Relaxed structures: amorphous As42Ag23Se35

A learned potential made each cell by melting and quenching, and DFT then relaxed it at 0 K.

A cell of the glass, with its volume free (Ag23As41Se34), relaxed in r2SCAN+rVV10:
98
Lattice="13.3149 0 0 0 13.3149 0 0 0 13.3149" pbc="T T T"
Se 2.358 3.285 0.607
Ag 1.264 10.09 0.719
Se 2.563 6.908 0.945
Se 11.692 2.273 1.011
Ag 5.03 2.535 1.031
Ag 6.606 6.003 0.954
As 5.312 11.868 1.229
As 10.3 10.082 1.27
As 12.225 11.723 1.343
Ag 4.823 8.164 1.8
Se 1.611 0.068 1.941
Se 7.577 8.083 2.034
Se 7.768 1.933 2.073
As 2.947 11.457 2.106
Ag 4.178 5.226 2.213
As 10.831 0.345 2.342
Se 11.44 8.198 2.345
As 8.222 4.215 2.416
As 12.153 3.906 2.776
Ag 1.459 4.392 2.869
As 0.29 9 2.989
Se 8.965 11.168 2.982
Se 4.711 1.017 3.22
Ag 10.291 5.533 3.441
As 2.502 1.585 3.701
As 6.064 4.379 3.684
As 1.135 6.813 4.014
As 8.538 7.321 4.112
Se 12.408 0.517 4.205
As 4.739 8.033 4.406
As 3.005 11.244 4.731
Se 13.042 10.444 4.808
As 11.826 2.709 4.903
Ag 10.382 12.033 4.943
Ag 6.3 2.052 4.982
As 6.47 6.354 5.055
Ag 8.446 9.714 5.142
Se 5.373 11.638 5.165
As 9.27 2.785 5.333
Se 12.468 6.319 5.282
As 8.429 0.482 5.436
Se 2.869 3.766 5.416
Se 2.165 0.003 5.591
As 2.781 7.409 5.824
As 5.968 9.454 6.022
Ag 0.39 4.063 6.074
Ag 12.013 8.645 6.404
Ag 1.682 9.602 6.665
Ag 4.444 0.578 6.874
As 4.103 4.484 7.349
Se 9.832 9.928 7.341
As 11.299 11.826 7.289
Se 10.172 5.419 7.368
Se 5.793 2.767 7.487
Ag 5.971 6.386 7.557
Se 7.873 0.159 7.768
As 9.112 3.258 7.771
Ag 4.759 8.921 8.209
As 11.147 2.014 8.467
As 0.636 4.122 8.684
As 12.339 7.757 8.805
As 0.977 10.717 8.95
Se 4.443 11.471 8.897
As 9.989 13.172 8.87
As 8.578 7.999 8.969
Se 0.257 13.036 8.956
Se 3.532 1.383 9.438
As 2.974 3.797 9.497
As 10.41 6.449 9.575
Se 7.284 5.806 9.744
As 0.873 6.395 9.699
Se 3.952 7.343 10.091
Ag 5.768 3.197 10.201
As 12.409 9.75 10.341
Ag 6.228 10.4 10.466
As 2.783 11.222 10.591
Se 10.954 2.933 10.664
As 1.858 0.261 10.781
Se 7.769 1.73 10.915
As 0.024 3.19 10.912
Se 8.576 9.432 10.878
Ag 10.108 12.336 11.259
As 5.925 6.923 11.392
As 6.825 12.944 11.483
As 0.04 5.511 11.881
Ag 2.897 8.887 12.011
Se 0.165 8.661 12.181
Se 5.359 4.725 12.434
Se 12.448 12.407 12.4
As 2.501 5.252 12.503
Se 4.776 0.233 12.849
Ag 0.615 1.4 12.936
Ag 8.769 7.976 12.959
Ag 9.173 1.801 13.168
As 8.622 4.483 13.174
Se 5.207 9.913 13.152
Se 8.391 12.384 13.189
Se 10.383 5.915 13.289

A cell of the glass, with its volume free (Ag23As43Se36), relaxed in r2SCAN+rVV10:
102
Lattice="13.4697 0 0 0 13.4697 0 0 0 13.4697" pbc="T T T"
Se 0.444 0.335 0.138
As 6.747 6.624 0.082
Ag 10.009 9.464 0.118
Se 10.26 0.947 0.337
Se 2.778 2.987 0.633
As 4.14 8.432 0.622
As 12.036 5.038 0.685
Se 4.466 12.84 0.734
As 2.492 10.307 0.906
Ag 8.923 12.176 0.89
Ag 8.95 3.145 1.196
As 4.792 3.959 1.452
Se 11.75 10.962 1.498
Se 6.423 2.009 1.581
Se 0.7 5.814 1.566
As 13.016 7.924 1.637
As 12.047 0.47 1.833
Ag 5.88 10.828 1.795
Ag 7.899 5.566 2.15
Se 9.224 7.847 2.15
Ag 0.888 12.071 2.172
Se 13.234 2.581 2.445
Se 3.567 7.136 2.532
As 2.151 1.788 2.662
Ag 3.449 11.589 3.125
As 5.816 7.026 3.451
Se 9.251 3.934 3.648
Se 8.751 12.394 3.558
As 0.409 9.214 3.745
As 11.587 10.147 3.749
Ag 6.428 0.297 3.767
As 6.232 9.419 3.897
As 10.596 0.328 4.117
Se 3.202 3.285 4.15
Se 11.788 6.315 4.161
As 8.67 9.011 4.164
Ag 12.329 3.912 4.67
Se 0.793 12.76 4.686
As 7.374 2.947 4.786
As 11.994 12.104 5.223
Se 4.478 12.598 5.238
Se 4.87 5.943 5.421
As 1.799 6.583 5.495
As 13.076 7.727 5.563
Ag 2.034 10.721 5.705
Ag 8.541 0.838 5.832
Ag 4.754 1.698 5.773
Se 8.252 7.3 5.82
Ag 10.255 5.552 6.013
Se 13.077 1.988 6.122
Ag 5.71 10.433 6.185
Ag 2.156 2.628 6.391
As 7.263 4.419 6.745
As 2.611 8.499 6.847
As 5.015 7.795 6.949
Se 7.848 12.003 7.235
Ag 2.891 13.304 7.333
Se 1.584 5.172 7.385
Se 10.759 9.626 7.367
As 10.179 1.903 7.764
Ag 6.655 0.721 7.94
Se 5.621 3.085 7.906
As 12.384 3.208 8.008
Se 9.37 4.172 7.966
As 10.1 11.83 8.105
Ag 8.97 8.07 8.444
Ag 12.965 10.035 8.693
Se 4.76 10.773 8.72
Se 13.125 12.944 8.674
Se 2.594 2.012 8.864
As 4.495 6.306 8.914
As 2.18 7.241 9.009
As 1.6 11.539 9.013
As 6.763 9.604 9.388
Se 12.075 6.126 9.609
Se 9.224 1.143 9.799
As 0.441 2.379 9.823
Se 7.656 6.312 9.895
Ag 4.991 12.96 9.995
Ag 7.035 2.6 10.204
As 0.517 4.901 10.591
As 5.66 7.706 10.65
As 10.047 11.35 10.613
As 12.678 8.248 10.665
Se 3.078 8.948 10.813
As 11.91 13.165 10.806
As 10.328 8.891 10.978
As 7.466 11.455 11.014
As 2.001 12.684 11.203
Se 4.959 1.578 11.439
Ag 10.897 2.395 11.457
As 8.702 6.085 12.126
Se 8.629 3.732 12.15
As 13.398 11.84 12.263
Se 12.969 3.658 12.443
As 3.692 11.263 12.392
As 2.45 7.329 12.559
Se 5.211 4.943 12.764
Ag 11.179 7.041 12.855
As 6.311 0.55 13.096
Se 7.506 10.336 13.143
As 0.715 8.993 13.177

A cell of the glass, with its volume free (Ag23As41Se34), relaxed in r2SCAN+rVV10:
98
Lattice="13.2778 0 0 0 13.2778 0 0 0 13.2778" pbc="T T T"
Se 1.642 1.89 0.042
As 11.246 0.395 0.134
As 4.515 4.329 0.297
Ag 8.787 1.176 0.384
As 2.448 5.615 0.533
Ag 3.019 8.175 0.475
Se 10.526 7.842 0.778
As 5.175 11.585 0.887
As 1.698 12.89 0.984
As 7.799 5.629 1.31
As 11.304 11.504 1.408
As 8.839 11.847 1.496
Ag 6.434 8.19 1.664
As 3.979 0.257 1.922
Se 6.817 1.525 2.105
Se 4.145 9.806 2.153
Ag 1.682 3.856 2.255
As 11.516 5.202 2.288
As 9.314 4.001 2.382
As 5.908 4.397 2.381
Se 0.518 9.16 2.483
Ag 1.456 6.724 2.648
As 11.44 8.859 2.905
Se 12.496 3.159 2.956
Se 0.712 0.001 3.214
As 11.505 13.065 3.384
Se 4.875 6.366 3.462
Se 8.252 8.631 3.521
Ag 2.264 11.043 3.553
As 8.426 11.029 3.851
Se 3.623 3 3.992
As 8.04 1.051 4.057
Se 11.565 6.761 4.192
As 5.971 11.375 4.201
Se 8.809 4.787 4.61
Ag 1.175 2.142 4.718
Ag 0.11 9.872 5.049
Ag 11.296 2.623 5.164
As 1.916 6.231 5.18
Se 2.986 8.367 5.209
As 4.097 4.948 5.292
Se 11.524 11.792 5.372
Se 6.403 0.069 5.558
As 7.777 2.911 5.722
Ag 3.787 1.09 5.776
As 7.497 8.008 5.807
Se 3.12 11.878 5.896
As 6.21 10.057 6.297
Ag 12.732 0.538 6.56
Ag 11.878 8.101 6.824
Se 9.586 1.88 6.93
As 12.466 4.329 7.004
As 9.428 8.936 7.188
Se 0.86 2.649 7.253
Ag 5.736 4.626 7.277
Se 0.675 6.317 7.344
As 4.157 9.072 7.272
As 1.255 12.012 7.397
Se 0.804 9.63 7.665
As 8.627 11.326 7.709
As 4.524 2.391 8.008
As 9.591 5.666 8.046
Se 5.545 7.264 8.063
Se 10.656 12.144 8.784
Se 6.039 0.804 8.854
Se 7.697 4.583 9
Ag 12.058 9.96 9.187
As 11.627 4.86 9.335
As 8.79 7.691 9.263
Ag 4.75 11.4 9.265
Se 2.446 12.625 9.343
Ag 8.354 2.008 9.468
Se 7.244 10.641 9.65
Se 3.675 3.618 9.793
Ag 3.814 6.456 9.818
Se 12.838 1.401 9.959
As 10.773 2.749 10.394
As 1.403 7.132 10.356
Se 10.816 8.134 10.579
Ag 1.331 3.074 10.728
Ag 1.228 10.892 10.791
Ag 3.663 9.029 11.079
Ag 10.189 12.555 11.243
Ag 5.343 0.317 11.319
As 7.736 12.118 11.556
As 12.68 12.929 11.61
As 5.664 5.552 11.682
As 0.976 5.29 11.867
Se 7.33 2.567 11.996
Se 0.953 8.762 12.118
Se 3.891 11.525 12.139
As 7.992 4.863 12.215
Se 5.661 7.799 12.438
As 10.48 9.714 12.494
Se 11.087 3.503 12.612
Ag 12.135 6.009 13.039
As 4.074 1.774 13.141
As 8.087 10.168 13.086

A cell of the glass, with its volume free (Ag23As43Se36), relaxed in r2SCAN+rVV10:
102
Lattice="13.4612 0 0 0 13.4612 0 0 0 13.4612" pbc="T T T"
Ag 6.278 2.798 0.032
As 5.557 9.551 0.317
Se 0.131 12.08 0.277
As 0.521 1.016 0.482
Se 3.687 2.689 0.529
As 3.084 9.755 0.549
As 5.608 13.105 1.171
Ag 9.463 0.142 1.412
As 2.14 5.549 1.481
Se 3.177 12.638 1.543
As 9.281 6.048 1.619
As 5.395 7.02 1.6
As 8.118 3.849 1.812
Se 6.401 10.994 2.043
As 0.642 8.626 2.277
Se 11.802 3.778 2.423
Ag 9.888 10.237 2.517
Se 4.256 5.106 2.705
As 7.613 7.486 2.726
As 9.924 2.435 2.82
As 3.005 9.067 2.928
Ag 0.184 1.937 3.044
Se 5.971 1.027 3.058
Ag 3.286 1.739 3.109
As 0.593 6.379 3.324
Se 11.17 8.061 3.517
As 2.403 11.459 3.527
Se 12.513 13.054 3.543
Se 9.001 12.417 3.694
As 12.708 9.845 3.91
As 6.922 3.949 3.996
Se 1.814 3.181 4.69
As 7.482 6.239 4.835
As 9.839 5.376 4.899
Ag 9.175 8.906 4.916
Ag 6.481 12.588 4.855
As 9.029 3.061 5.097
Ag 4.317 6.185 5.124
As 10.779 13.323 5.119
Ag 1.127 13.322 5.151
Se 1.776 6.789 5.327
Se 3.694 12.419 5.3
As 6.947 10.081 5.352
Se 4.923 8.907 5.549
As 4.825 2.301 6.092
Se 0.635 9.707 6.09
As 10.828 11.082 6.239
Se 6.874 1.223 6.74
Ag 10.827 1.932 6.943
Ag 13.13 7.251 6.919
Se 5.313 4.576 7.047
As 1.458 2.815 7.051
Se 10.543 7.937 7.09
Ag 3.151 10.665 7.137
Se 11.912 4.535 7.218
Se 13.364 0.969 7.262
As 9.794 5.677 7.338
Ag 5.494 7.313 7.527
As 12.904 11.247 7.578
As 7.529 10.266 7.709
As 3.37 1.408 7.872
Ag 2.937 5.354 7.897
As 9.34 11.915 8.025
Se 5.688 11.347 8.614
Ag 7.31 3.013 8.841
Se 2.877 8.69 8.884
Se 7.556 8.055 8.98
As 12.133 9.387 9.134
Ag 6.573 0.224 9.17
Se 0.849 6.238 9.217
Se 9.846 2.381 9.408
As 3.824 3.136 9.596
As 12.589 4.544 9.603
Se 2.415 12.204 9.575
As 7.414 5.448 9.757
Ag 0.19 0.243 9.871
As 10.162 10.678 10.007
Ag 5.22 8.787 10.061
As 11.079 6.324 10.585
As 9.083 0.509 10.698
As 2.333 10.11 10.744
Se 5.648 2.077 10.806
Se 1.771 2.532 10.833
As 11.318 12.723 10.823
Se 5.437 6.102 10.998
Ag 4.464 13.067 11.107
Se 13.419 9.793 11.209
As 9.186 4.991 11.495
Ag 0.781 7.25 11.718
Se 5.92 10.765 11.748
Ag 8.417 10.365 12.116
Se 12.463 1.798 12.327
Ag 0.492 4.315 12.304
As 2.708 1.067 12.598
Se 8.659 1.553 12.843
Se 12.072 6.049 12.772
As 8.402 6.878 12.895
As 6.34 5.604 13.231
Se 2.854 7.257 13.309
As 11.216 12.305 13.31
Ag 10.725 3.511 13.385
Se 10.576 10.003 13.454

A cell of the glass, with its volume free (Ag23As41Se34), relaxed in r2SCAN+rVV10:
98
Lattice="13.2494 0 0 0 13.2494 0 0 0 13.2494" pbc="T T T"
Se 5.504 1.454 0.023
As 9.448 3.635 0.137
As 12.925 12.693 0.128
As 10.369 10.983 0.179
As 8.433 9.456 0.497
Se 11.442 4.558 0.983
As 1.474 5.785 1.012
As 3.377 4.256 1.346
Se 11.836 9.24 1.332
As 12.221 1.244 1.678
Ag 1.537 2.297 1.84
As 9.83 7.805 1.787
Ag 4.136 8.567 1.938
Ag 5.49 12.235 1.892
As 7.91 4.273 2.022
As 6.252 2.395 2.101
As 7.307 10.471 2.433
Ag 10.204 12.874 2.431
Se 1.961 9.991 2.549
Se 3.292 0.169 2.597
As 12.758 12.346 2.581
Se 7.81 0.666 3
Se 6.526 8.251 3.056
Se 4.428 5.077 3.248
Ag 3.804 2.527 3.701
As 8.796 2.81 3.897
Se 0.385 3.662 3.936
Ag 2.033 7.799 3.901
As 9.237 10.92 3.876
Se 12.89 6.828 4.063
As 2.36 11.776 4.117
As 9.649 8.48 4.198
As 12.042 8.875 4.782
Ag 13.081 1.349 4.91
Ag 4.569 8.336 4.857
Se 9.739 5.639 5.007
Se 4.618 11.149 4.973
Ag 11.214 3.436 5.131
As 6.95 3.685 5.467
Ag 6.548 13.195 5.638
Se 5.19 2.07 5.845
As 1.919 4.12 5.824
Ag 7.312 8.699 5.803
Se 12.115 12.363 5.82
As 8.13 11.256 6.007
As 2.499 6.58 6.087
Se 2.172 0.667 6.532
Se 4.806 6.01 6.594
Se 1.828 10.172 6.786
As 10.075 2.147 7.184
As 13.185 4.693 7.21
Se 11.447 8.375 7.179
As 10.163 6.154 7.276
As 3.971 11.22 7.336
Ag 9.896 12.809 7.313
As 0.636 12.326 7.412
As 7.886 3.027 7.676
Se 8.032 7.064 7.83
As 5.378 9.179 7.875
Ag 9.438 10.002 7.868
As 7.514 0.641 8.186
Se 13.121 2.646 8.448
Ag 0.644 8.541 8.454
Ag 2.859 1.27 8.939
As 4.882 5.773 9.034
As 2.879 4.285 9.098
As 1.097 6.02 9.053
As 10.904 3.128 9.255
Se 6.836 10.435 9.325
Ag 7.413 4.874 9.41
Se 4.061 8.033 9.644
Se 5.304 1.12 9.817
Se 11.144 12.58 9.788
Ag 8.432 8.575 10.13
Ag 0.457 11.843 10.068
Se 2.943 10.986 10.256
Se 12.562 9.447 10.647
As 8.411 1.026 10.701
Se 1.108 1.053 10.895
As 10.367 10.446 10.906
Se 12.958 5.37 10.963
Ag 5.46 12.023 11.042
As 10.849 1.394 11.067
As 6.445 2.595 11.344
Se 10.082 7.039 11.324
Se 3.069 3.72 11.429
Ag 5.882 8.605 11.587
As 8.421 5.419 11.756
Se 8.063 12.412 12.054
Ag 4.694 5.401 12.333
As 0.795 3.977 12.618
As 2.535 11.019 12.57
Ag 0.736 9.019 12.834
As 1.952 0.342 13.021
Se 6.766 6.588 13.052
Se 2.756 7.4 13.09
Ag 12.024 6.928 13.184
Se 4.804 10.512 13.213

A cell of the glass, with its volume free (Ag23As43Se36), relaxed in r2SCAN+rVV10:
102
Lattice="13.5202 0 0 0 13.5202 0 0 0 13.5202" pbc="T T T"
As 4.974 0.149 0.042
Ag 10.178 8.211 0.106
Ag 7.818 3.329 0.179
As 1.492 12.127 0.332
Se 11.121 4.094 0.488
Ag 0.221 3.955 0.647
Se 4.737 7.649 0.682
Se 1.806 9.803 0.834
Ag 12.385 12.54 0.808
Se 12.238 7.461 1.41
Se 6.545 1.302 1.543
As 5.458 5.576 1.621
Ag 4.336 10.211 1.746
Ag 10.21 10.953 1.677
Se 1.598 5.861 1.846
As 3.378 12.835 1.752
Se 8.099 9.014 1.955
As 10.293 0.1 2.079
As 2.658 1.678 2.111
Ag 13.073 9.777 2.311
As 7.828 12.978 2.45
Ag 7.932 6.587 2.74
Se 8.43 4.08 2.846
As 3.453 4.701 2.815
As 10.827 3.905 2.858
As 0.409 1.801 3.145
As 11.191 6.445 3.279
Se 1.144 11.425 3.827
Se 5.692 9.825 3.934
Se 10.826 9.816 3.958
As 2.716 8.099 4.188
As 10.431 0.257 4.582
Se 8.058 0.692 4.556
As 13.17 5.758 4.645
As 4.416 0.635 4.71
As 0.151 13.335 4.72
Ag 9.384 7.737 4.837
As 3.538 5.88 4.988
Se 5.931 6.243 5.021
Se 1.156 2.988 5.14
Ag 7.54 3.55 5.27
Ag 7.101 11.504 5.275
Se 4.95 2.856 5.36
As 9.694 11.413 5.373
Ag 13.029 10.061 5.5
Se 0.755 7.698 5.64
As 4.174 9.444 5.703
As 2.107 0.847 5.826
As 11.025 3.345 6.224
Se 11.577 5.731 6.506
Se 5.351 13.016 6.645
Se 7.918 8.458 6.899
Ag 8.595 5.932 6.985
As 5.655 7.672 6.959
Se 10.904 10.428 7.207
Ag 3.312 11.551 7.182
Se 8.953 3.363 7.435
As 1 10.643 7.644
Ag 5.683 1.98 7.752
Se 12.499 2.436 7.896
Se 13.517 12.788 8.104
As 2.243 0.156 8.228
Se 8.502 12.99 8.274
Se 1.776 5.604 8.444
Se 4.962 4.386 8.552
As 12.681 8.003 8.926
As 3.24 8.286 8.989
Se 4.829 10.183 8.976
As 10.336 11.83 9.285
As 9.753 6.237 9.561
As 2.969 3.959 9.695
As 13.221 5.678 9.705
As 11.042 2.246 9.826
As 1.073 9.379 9.818
Se 6.045 1.334 10.262
As 9.135 9.819 10.355
As 7.321 12.843 10.466
Ag 6.595 8.932 10.597
Ag 12.876 12.622 10.73
As 7.59 5.947 10.843
As 10.897 8.091 10.817
Ag 3.841 0.299 10.945
Se 13.244 1.782 10.9
As 10.618 4.406 11.039
Ag 4.952 5.281 11.017
As 8.293 3.584 11.169
Se 3.985 7.743 11.214
Ag 4.447 10.863 11.458
Se 2.071 12.115 11.512
As 9.496 13.333 11.62
Se 0.328 6.049 11.967
Ag 1.459 8.318 12.313
Se 12.046 10.788 12.346
As 9.633 11.012 12.545
Ag 2.56 4.85 12.621
Se 8.171 6.474 13.132
As 13.148 1.57 13.293
As 1.975 2.148 13.318
Se 5.059 4.043 13.3
Ag 10.085 1.695 13.356
As 6.899 8.518 13.431
Se 6.005 11.518 13.399
